Relaxed surfaces of NbNiLiO4 (P4322)

Miller indices refer to the conventional cell with roughly a = 6.0 Å, c = 8.4 Å. A slab's termination, or an adsorbate's site, needn't be the most stable one. Unless it was free, the lattice is the bulk crystal's, which may come from another functional.

A (110) slab (8 Li, 8 Nb, 8 Ni and 32 O atoms), relaxed in r2SCAN+U:
56
Lattice="8.4351 0 0 0 8.5593 0 0 0 23.3393" pbc="T T F"
Li 5.233 2.176 6.526
O 2.104 1.324 7.124
O 0.141 3.129 7.13
O 6.096 5.39 7.092
O 4.073 3.369 7.222
O 2.294 5.136 7.237
O 4.256 7.315 7.165
O 6.388 0.955 7.311
Ni 0.077 1.122 7.284
Ni 6.259 7.422 7.279
O 8.318 7.647 7.3
Nb 1.968 3.157 7.502
Nb 4.269 5.482 7.501
Li 7.37 4.314 8.144
Li 3.138 0.017 8.177
Nb 0.041 7.375 9.134
Nb 6.299 1.154 9.235
O 8.303 0.931 9.324
O 6.474 7.611 9.32
O 6.281 3.051 9.375
Ni 4.212 3.205 9.384
O 2.146 3.277 9.362
Ni 2.106 5.346 9.409
O 4.161 5.293 9.36
O 0.05 5.494 9.394
O 4.364 1.09 9.483
O 1.984 7.47 9.472
Li 1.055 2.052 10.42
Li 5.272 6.513 10.416
O 6.202 1.095 11.366
O 4.267 3.07 11.444
Ni 6.324 3.22 11.429
O 0.145 7.473 11.355
O 2.256 0.952 11.517
O 8.379 3.272 11.478
O 6.364 5.289 11.476
Ni 8.43 5.359 11.454
O 2.064 5.514 11.463
O 4.085 7.634 11.514
Nb 2.081 7.411 11.603
Nb 4.259 1.189 11.704
Li 3.153 4.251 12.695
Li 7.355 8.548 12.662
Nb 0.051 3.081 13.336
Nb 6.185 5.407 13.335
O 4.1 0.917 13.538
O 2.169 7.608 13.527
Ni 2.042 1.143 13.558
O 6.509 3.426 13.596
O 8.288 5.194 13.617
Ni 4.294 7.442 13.553
O 0.039 1.248 13.673
O 1.878 3.175 13.745
O 4.359 5.436 13.708
O 6.322 7.241 13.712
Li 1.01 6.392 14.311

A (110) slab with CO added as an adsorbate (1 C, 8 Li, 8 Nb, 8 Ni and 33 O atoms), relaxed in r2SCAN+U with the first 15 atoms held:
58
Lattice="8.4351 0 0 0 8.5593 0 0 0 23.3393" pbc="T T F"
Li 5.233 2.176 6.526
O 2.104 1.324 7.124
O 0.141 3.129 7.13
O 6.096 5.39 7.092
O 4.073 3.369 7.222
O 2.294 5.136 7.237
O 4.256 7.315 7.165
O 6.388 0.955 7.311
Ni 0.077 1.122 7.284
Ni 6.259 7.422 7.279
O 8.318 7.647 7.3
Nb 1.968 3.157 7.502
Nb 4.269 5.482 7.501
Li 7.37 4.314 8.144
Li 3.138 0.017 8.177
Nb 0.047 7.378 9.138
Nb 6.3 1.156 9.234
O 8.3 0.934 9.331
O 6.474 7.615 9.322
O 6.284 3.052 9.368
Ni 4.214 3.211 9.38
O 2.145 3.275 9.361
Ni 2.105 5.345 9.398
O 4.161 5.296 9.358
O 0.049 5.495 9.387
O 4.355 1.095 9.482
O 1.981 7.467 9.474
Li 1.036 2.075 10.438
Li 5.269 6.519 10.405
O 6.183 1.109 11.347
O 4.267 3.094 11.448
Ni 6.338 3.215 11.428
Ni 0.004 5.34 11.445
O 6.362 5.288 11.441
O 2.076 5.487 11.447
O 0.149 7.459 11.382
O 2.257 0.952 11.492
O 8.379 3.273 11.538
O 4.093 7.627 11.534
Nb 2.106 7.369 11.621
Nb 4.22 1.22 11.678
Li 7.296 0.079 12.518
Li 3.152 4.308 12.74
Nb 6.199 5.379 13.298
Nb 0.096 3.103 13.414
O 4.113 0.906 13.52
Ni 2.042 1.117 13.53
O 2.091 7.628 13.507
O 6.476 3.437 13.573
O 8.294 5.207 13.594
Ni 4.356 7.474 13.563
O 0.025 1.233 13.663
O 1.933 3.131 13.719
O 4.388 5.507 13.72
O 6.468 7.227 13.705
Li 0.192 7.033 13.97
C 8.209 3.116 15.893
O 7.979 3.05 16.99

A (110) slab with CO added as an adsorbate (1 C, 8 Li, 8 Nb, 8 Ni and 33 O atoms), relaxed in r2SCAN+U with the first 15 atoms held:
58
Lattice="8.4351 0 0 0 8.5593 0 0 0 23.3393" pbc="T T F"
Li 5.233 2.176 6.526
O 2.104 1.324 7.124
O 0.141 3.129 7.13
O 6.096 5.39 7.092
O 4.073 3.369 7.222
O 2.294 5.136 7.237
O 4.256 7.315 7.165
O 6.388 0.955 7.311
Ni 0.077 1.122 7.284
Ni 6.259 7.422 7.279
O 8.318 7.647 7.3
Nb 1.968 3.157 7.502
Nb 4.269 5.482 7.501
Li 7.37 4.314 8.144
Li 3.138 0.017 8.177
Nb 0.041 7.369 9.13
Nb 6.309 1.154 9.232
O 8.31 0.928 9.321
O 6.475 7.608 9.32
O 6.283 3.049 9.371
Ni 4.214 3.193 9.372
O 2.147 3.279 9.363
Ni 2.11 5.349 9.438
O 4.162 5.289 9.362
O 0.048 5.491 9.403
O 4.376 1.078 9.482
O 1.976 7.464 9.48
Li 1.062 2.05 10.415
Li 5.284 6.496 10.438
O 6.222 1.087 11.373
O 4.273 3.03 11.411
Ni 6.315 3.234 11.426
O 0.122 7.489 11.354
O 2.249 0.957 11.545
O 8.375 3.268 11.452
O 6.361 5.289 11.542
Ni 8.411 5.367 11.459
O 2.055 5.529 11.514
O 4.081 7.645 11.5
Nb 2.032 7.454 11.633
Nb 4.297 1.14 11.703
Li 3.246 4.189 12.534
Li 7.407 8.545 12.727
Nb 0.03 3.096 13.307
Nb 6.198 5.441 13.419
O 4.087 0.93 13.547
Ni 4.262 7.439 13.534
O 2.194 7.547 13.527
Ni 2.069 1.182 13.58
O 6.511 3.392 13.57
O 8.3 5.196 13.604
O 0.101 1.273 13.702
O 1.87 3.317 13.726
O 4.327 5.417 13.693
O 6.27 7.284 13.7
Li 1.688 5.555 13.947
C 6.264 5.159 15.909
O 6.256 4.936 17.01

A (110) slab with CO added as an adsorbate (1 C, 8 Li, 8 Nb, 8 Ni and 33 O atoms), relaxed in r2SCAN+U with the first 15 atoms held:
58
Lattice="8.4351 0 0 0 8.5593 0 0 0 23.3393" pbc="T T F"
Li 5.233 2.176 6.526
O 2.104 1.324 7.124
O 0.141 3.129 7.13
O 6.096 5.39 7.092
O 4.073 3.369 7.222
O 2.294 5.136 7.237
O 4.256 7.315 7.165
O 6.388 0.955 7.311
Ni 0.077 1.122 7.284
Ni 6.259 7.422 7.279
O 8.318 7.647 7.3
Nb 1.968 3.157 7.502
Nb 4.269 5.482 7.501
Li 7.37 4.314 8.144
Li 3.138 0.017 8.177
Nb 0.056 7.386 9.139
Nb 6.289 1.144 9.232
O 8.297 0.931 9.329
O 6.475 7.613 9.326
O 6.277 3.045 9.365
Ni 4.213 3.208 9.379
O 2.147 3.275 9.36
Ni 2.105 5.346 9.397
O 4.162 5.297 9.359
O 0.049 5.501 9.381
O 4.352 1.082 9.484
O 1.988 7.467 9.484
Li 1.052 2.049 10.407
Li 5.26 6.525 10.423
O 6.178 1.109 11.357
O 4.267 3.092 11.443
Ni 6.328 3.217 11.413
O 6.366 5.289 11.442
Ni 0.001 5.354 11.43
O 2.072 5.492 11.442
O 0.151 7.463 11.388
O 2.256 0.946 11.487
O 8.383 3.265 11.466
Nb 2.111 7.372 11.639
O 4.095 7.623 11.613
Nb 4.221 1.216 11.695
Li 7.304 0.08 12.539
Li 3.141 4.295 12.723
Nb 0.084 3.124 13.326
Nb 6.19 5.38 13.301
O 4.076 0.967 13.533
Ni 2.004 1.139 13.527
O 2.064 7.638 13.528
O 6.5 3.44 13.587
O 8.311 5.184 13.57
O 8.434 1.268 13.663
O 1.906 3.146 13.713
O 4.383 5.478 13.693
Ni 4.277 7.496 13.724
O 6.504 7.197 13.765
Li 0.17 7.001 13.992
C 4.465 7.658 15.709
O 4.692 7.795 16.802

A (110) slab with CO added as an adsorbate (1 C, 8 Li, 8 Nb, 8 Ni and 33 O atoms), relaxed in r2SCAN+U with the first 15 atoms held:
58
Lattice="8.4351 0 0 0 8.5593 0 0 0 23.3393" pbc="T T F"
Li 5.233 2.176 6.526
O 2.104 1.324 7.124
O 0.141 3.129 7.13
O 6.096 5.39 7.092
O 4.073 3.369 7.222
O 2.294 5.136 7.237
O 4.256 7.315 7.165
O 6.388 0.955 7.311
Ni 0.077 1.122 7.284
Ni 6.259 7.422 7.279
O 8.318 7.647 7.3
Nb 1.968 3.157 7.502
Nb 4.269 5.482 7.501
Li 7.37 4.314 8.144
Li 3.138 0.017 8.177
Nb 0.057 7.386 9.136
Nb 6.291 1.144 9.237
O 8.299 0.933 9.329
O 6.475 7.614 9.322
O 6.278 3.046 9.36
Ni 4.216 3.211 9.382
O 2.151 3.274 9.361
O 4.164 5.295 9.359
Ni 2.109 5.351 9.399
O 0.053 5.501 9.383
O 4.347 1.094 9.493
O 1.982 7.483 9.477
Li 1.071 2.034 10.415
Li 5.273 6.513 10.41
O 6.189 1.107 11.347
Ni 6.342 3.202 11.409
Ni 0.009 5.349 11.429
O 6.369 5.27 11.448
O 2.077 5.498 11.44
O 0.151 7.464 11.385
O 4.277 3.09 11.457
O 8.4 3.259 11.454
O 4.093 7.625 11.532
O 2.258 0.958 11.569
Nb 2.101 7.383 11.644
Nb 4.215 1.215 11.691
Li 7.31 0.081 12.543
Li 3.148 4.322 12.726
Nb 0.109 3.095 13.311
Nb 6.218 5.356 13.307
O 4.185 0.879 13.53
O 2.113 7.59 13.526
O 6.532 3.415 13.585
O 8.316 5.183 13.571
Ni 4.378 7.444 13.554
Ni 2.096 1.105 13.726
O 0.035 1.259 13.663
O 1.921 3.178 13.729
O 4.407 5.478 13.723
O 6.494 7.199 13.713
Li 0.219 6.983 13.994
C 2.302 1.272 15.7
O 2.493 1.517 16.781

A (110) slab with CO added as an adsorbate (1 C, 8 Li, 8 Nb, 8 Ni and 33 O atoms, net moment 2 μB), relaxed in r2SCAN+U with the first 15 atoms held:
58
Lattice="8.4351 0 0 0 8.5593 0 0 0 23.3393" pbc="T T F"
Li 5.233 2.176 6.526
O 2.104 1.324 7.124
O 0.141 3.129 7.13
O 6.096 5.39 7.092
O 4.073 3.369 7.222
O 2.294 5.136 7.237
O 4.256 7.315 7.165
O 6.388 0.955 7.311
Ni 0.077 1.122 7.284
Ni 6.259 7.422 7.279
O 8.318 7.647 7.3
Nb 1.968 3.157 7.502
Nb 4.269 5.482 7.501
Li 7.37 4.314 8.144
Li 3.138 0.017 8.177
Nb 0.065 7.361 9.136
Nb 6.31 1.132 9.237
O 8.297 0.935 9.322
O 6.471 7.611 9.321
O 6.267 3.034 9.379
Ni 4.217 3.204 9.384
O 2.157 3.272 9.36
Ni 2.118 5.347 9.397
O 4.172 5.294 9.361
O 0.056 5.478 9.359
O 4.354 1.067 9.513
O 1.989 7.463 9.468
Li 1.062 2.043 10.396
Li 5.262 6.523 10.445
O 0.124 7.466 11.316
O 6.181 1.096 11.374
Ni 6.336 3.223 11.427
O 8.388 3.254 11.442
Ni 0.02 5.34 11.41
O 2.078 5.505 11.433
O 2.255 0.934 11.475
O 4.272 3.088 11.464
O 6.401 5.308 11.451
Nb 4.229 1.213 11.678
Nb 2.059 7.389 11.659
O 4.085 7.604 11.675
Li 7.348 0.065 12.596
Li 3.165 4.333 12.715
Nb 0.124 3.134 13.304
Nb 6.254 5.413 13.315
O 4.049 0.906 13.529
Ni 1.988 1.129 13.524
O 1.902 7.643 13.513
O 6.525 3.472 13.583
O 8.396 5.145 13.555
O 8.429 1.298 13.695
O 1.954 3.13 13.665
O 4.424 5.577 13.671
Ni 4.25 7.519 13.67
O 6.735 7.146 13.812
Li 0.209 6.916 14.125
C 4.481 7.573 15.546
O 4.663 7.589 16.658

A (110) slab with CO added as an adsorbate (1 C, 8 Li, 8 Nb, 8 Ni and 33 O atoms, net moment 2 μB), relaxed in r2SCAN+U with the first 15 atoms held:
58
Lattice="8.4351 0 0 0 8.5593 0 0 0 23.3393" pbc="T T F"
Li 5.233 2.176 6.526
O 2.104 1.324 7.124
O 0.141 3.129 7.13
O 6.096 5.39 7.092
O 4.073 3.369 7.222
O 2.294 5.136 7.237
O 4.256 7.315 7.165
O 6.388 0.955 7.311
Ni 0.077 1.122 7.284
Ni 6.259 7.422 7.279
O 8.318 7.647 7.3
Nb 1.968 3.157 7.502
Nb 4.269 5.482 7.501
Li 7.37 4.314 8.144
Li 3.138 0.017 8.177
Nb 0.071 7.378 9.132
Nb 6.311 1.137 9.231
O 8.306 0.943 9.327
O 6.476 7.62 9.32
O 6.275 3.036 9.386
Ni 4.214 3.194 9.389
O 2.15 3.265 9.363
Ni 2.11 5.347 9.405
O 4.163 5.285 9.358
O 0.049 5.495 9.37
O 4.364 1.078 9.519
O 1.983 7.479 9.469
Li 5.263 6.52 10.397
Li 1.072 2.041 10.457
O 0.14 7.487 11.342
O 6.221 1.09 11.394
Ni 6.331 3.221 11.433
O 6.346 5.29 11.446
Ni 8.416 5.377 11.417
O 2.06 5.501 11.436
O 4.265 3.027 11.45
O 8.401 3.3 11.464
O 4.065 7.635 11.494
O 2.234 0.947 11.682
Nb 4.294 1.14 11.707
Nb 2.049 7.396 11.679
Li 3.235 4.238 12.608
Li 7.438 8.558 12.7
Nb 0.061 3.146 13.328
Nb 6.238 5.473 13.308
O 2.215 7.356 13.549
Ni 4.282 7.382 13.54
O 4.099 0.867 13.559
O 6.558 3.433 13.591
O 8.243 5.299 13.554
O 6.278 7.309 13.643
Ni 2.133 1.084 13.689
O 0.199 1.305 13.656
O 4.403 5.382 13.73
O 1.784 3.61 13.861
Li 1.593 5.565 14.107
C 2.195 1.333 15.563
O 2.215 1.527 16.672

A (110) slab with CO added as an adsorbate (1 C, 8 Li, 8 Nb, 8 Ni and 33 O atoms), relaxed in r2SCAN+U with the first 15 atoms held:
58
Lattice="8.4351 0 0 0 8.5593 0 0 0 23.3393" pbc="T T F"
Li 5.233 2.176 6.526
O 2.104 1.324 7.124
O 0.141 3.129 7.13
O 6.096 5.39 7.092
O 4.073 3.369 7.222
O 2.294 5.136 7.237
O 4.256 7.315 7.165
O 6.388 0.955 7.311
Ni 0.077 1.122 7.284
Ni 6.259 7.422 7.279
O 8.318 7.647 7.3
Nb 1.968 3.157 7.502
Nb 4.269 5.482 7.501
Li 7.37 4.314 8.144
Li 3.138 0.017 8.177
Nb 0.057 7.387 9.139
Nb 6.287 1.143 9.232
O 8.297 0.932 9.327
O 6.474 7.613 9.325
O 6.275 3.044 9.364
Ni 4.212 3.208 9.38
O 2.147 3.275 9.36
Ni 2.106 5.347 9.397
O 4.161 5.298 9.359
O 0.049 5.501 9.38
O 4.352 1.081 9.483
O 1.988 7.468 9.483
Li 1.054 2.047 10.407
Li 5.259 6.527 10.424
O 6.178 1.109 11.356
O 4.266 3.088 11.442
Ni 6.326 3.217 11.411
O 6.363 5.29 11.441
Ni -0.001 5.356 11.428
O 2.071 5.493 11.442
O 0.15 7.465 11.384
O 2.257 0.946 11.488
O 8.382 3.266 11.461
Nb 2.112 7.373 11.64
O 4.095 7.624 11.614
Nb 4.223 1.213 11.701
Li 7.304 0.077 12.542
Li 3.138 4.292 12.722
Nb 0.081 3.124 13.321
Nb 6.187 5.382 13.299
O 4.076 0.965 13.538
Ni 2.003 1.142 13.527
O 2.061 7.639 13.529
O 6.501 3.44 13.584
O 8.311 5.185 13.568
O 8.432 1.269 13.658
O 1.902 3.148 13.713
O 4.379 5.473 13.691
Ni 4.272 7.494 13.728
O 6.502 7.197 13.756
Li 0.189 6.993 14
C 4.416 7.577 15.722
O 4.598 7.603 16.831

A (110) slab (8 Li, 8 Nb, 8 Ni and 32 O atoms), relaxed in r2SCAN+U with the first 15 atoms held:
56
Lattice="8.4351 0 0 0 8.5593 0 0 0 23.3393" pbc="T T F"
Li 5.233 2.176 6.526
O 2.104 1.324 7.124
O 0.141 3.129 7.13
O 6.096 5.39 7.092
O 4.073 3.369 7.222
O 2.294 5.136 7.237
O 4.256 7.315 7.165
O 6.388 0.955 7.311
Ni 0.077 1.122 7.284
Ni 6.259 7.422 7.279
O 8.318 7.647 7.3
Nb 1.968 3.157 7.502
Nb 4.269 5.482 7.501
Li 7.37 4.314 8.144
Li 3.138 0.017 8.177
Nb 0.052 7.383 9.137
Nb 6.292 1.148 9.234
O 8.299 0.932 9.327
O 6.473 7.614 9.323
O 6.28 3.047 9.37
Ni 4.214 3.211 9.385
O 2.148 3.275 9.361
Ni 2.105 5.346 9.399
O 4.163 5.295 9.359
O 0.047 5.498 9.387
O 4.354 1.092 9.486
O 1.983 7.469 9.474
Li 1.057 2.05 10.414
Li 5.271 6.513 10.417
O 6.186 1.106 11.354
Ni 6.335 3.211 11.422
Ni 0.001 5.352 11.439
O 2.073 5.491 11.445
O 0.15 7.465 11.377
O 2.26 0.951 11.501
O 4.271 3.089 11.456
O 8.39 3.264 11.479
O 6.364 5.278 11.462
O 4.093 7.625 11.544
Nb 2.101 7.374 11.63
Nb 4.224 1.213 11.693
Li 7.304 0.076 12.556
Li 3.142 4.304 12.748
Nb 0.095 3.112 13.339
Nb 6.2 5.372 13.322
O 4.112 0.901 13.532
Ni 2.036 1.127 13.546
O 2.094 7.627 13.515
O 6.514 3.43 13.598
O 8.315 5.19 13.583
Ni 4.339 7.465 13.576
O 0.023 1.259 13.663
O 1.917 3.139 13.721
O 4.387 5.496 13.719
O 6.479 7.209 13.724
Li 0.231 6.986 14.035

A (110) slab with H2O added as an adsorbate (2 H, 8 Li, 8 Nb, 8 Ni and 33 O atoms), relaxed in r2SCAN+U with the first 15 atoms held:
59
Lattice="8.4351 0 0 0 8.5593 0 0 0 23.3393" pbc="T T F"
Li 5.233 2.176 6.526
O 2.104 1.324 7.124
O 0.141 3.129 7.13
O 6.096 5.39 7.092
O 4.073 3.369 7.222
O 2.294 5.136 7.237
O 4.256 7.315 7.165
O 6.388 0.955 7.311
Ni 0.077 1.122 7.284
Ni 6.259 7.422 7.279
O 8.318 7.647 7.3
Nb 1.968 3.157 7.502
Nb 4.269 5.482 7.501
Li 7.37 4.314 8.144
Li 3.138 0.017 8.177
Nb 0.052 7.375 9.132
Nb 6.298 1.148 9.234
O 8.304 0.93 9.325
O 6.475 7.612 9.321
O 6.279 3.048 9.377
Ni 4.211 3.202 9.383
O 2.146 3.276 9.362
Ni 2.11 5.347 9.413
O 4.164 5.291 9.36
O 0.052 5.492 9.394
O 4.362 1.087 9.482
O 1.983 7.468 9.476
Li 1.058 2.047 10.418
Li 5.267 6.518 10.415
O 6.199 1.098 11.365
O 4.26 3.066 11.446
Ni 6.314 3.225 11.426
Ni 0.006 5.356 11.45
O 0.142 7.467 11.352
O 2.251 0.949 11.528
O 8.38 3.271 11.479
O 6.367 5.297 11.48
O 2.072 5.509 11.47
O 4.078 7.63 11.521
Nb 2.066 7.407 11.636
Nb 4.256 1.179 11.704
Li 7.368 8.545 12.625
Li 3.169 4.249 12.673
Nb 0.008 3.054 13.333
Nb 6.257 5.457 13.338
O 4.095 0.921 13.54
O 2.172 7.602 13.538
Ni 2.041 1.132 13.575
O 0.035 1.228 13.636
O 6.515 3.419 13.589
O 8.285 5.213 13.615
Ni 4.293 7.446 13.557
O 6.313 7.29 13.667
O 1.85 3.159 13.807
O 4.419 5.43 13.785
Li 1.153 6.262 14.495
H 2.142 4.302 15.17
H 3.225 5.337 15.171
O 2.335 5.186 15.547

A (110) slab (8 Li, 8 Nb, 8 Ni and 32 O atoms), relaxed in r2SCAN+U with the first 15 atoms held:
56
Lattice="8.4351 0 0 0 8.5593 0 0 0 23.3393" pbc="T T F"
Li 5.233 2.176 6.526
O 2.104 1.324 7.124
O 0.141 3.129 7.13
O 6.096 5.39 7.092
O 4.073 3.369 7.222
O 2.294 5.136 7.237
O 4.256 7.315 7.165
O 6.388 0.955 7.311
Ni 0.077 1.122 7.284
Ni 6.259 7.422 7.279
O 8.318 7.647 7.3
Nb 1.968 3.157 7.502
Nb 4.269 5.482 7.501
Li 7.37 4.314 8.144
Li 3.138 0.017 8.177
Nb 0.049 7.373 9.13
Nb 6.306 1.148 9.232
O 8.31 0.928 9.321
O 6.476 7.609 9.319
O 6.284 3.045 9.372
Ni 4.214 3.194 9.374
O 2.146 3.278 9.363
Ni 2.111 5.349 9.435
O 4.16 5.29 9.361
O 0.053 5.492 9.399
O 4.375 1.079 9.484
O 1.98 7.467 9.479
Li 1.058 2.051 10.421
Li 5.265 6.519 10.414
O 6.22 1.089 11.378
O 4.275 3.035 11.416
Ni 6.317 3.223 11.422
O 0.127 7.485 11.353
O 8.368 3.268 11.465
O 6.352 5.295 11.483
Ni 8.421 5.364 11.451
O 2.062 5.53 11.507
O 4.082 7.648 11.506
O 2.25 0.96 11.551
Nb 2.038 7.451 11.638
Nb 4.294 1.145 11.713
Li 3.237 4.192 12.557
Li 7.406 8.527 12.74
Nb 0.025 3.095 13.325
Nb 6.201 5.432 13.343
Ni 4.278 7.435 13.549
O 2.193 7.553 13.534
O 4.087 0.932 13.553
Ni 2.065 1.174 13.59
O 6.509 3.425 13.598
O 8.287 5.213 13.582
O 0.096 1.27 13.696
O 1.857 3.317 13.737
O 4.347 5.412 13.682
O 6.28 7.261 13.706
Li 1.657 5.617 13.991
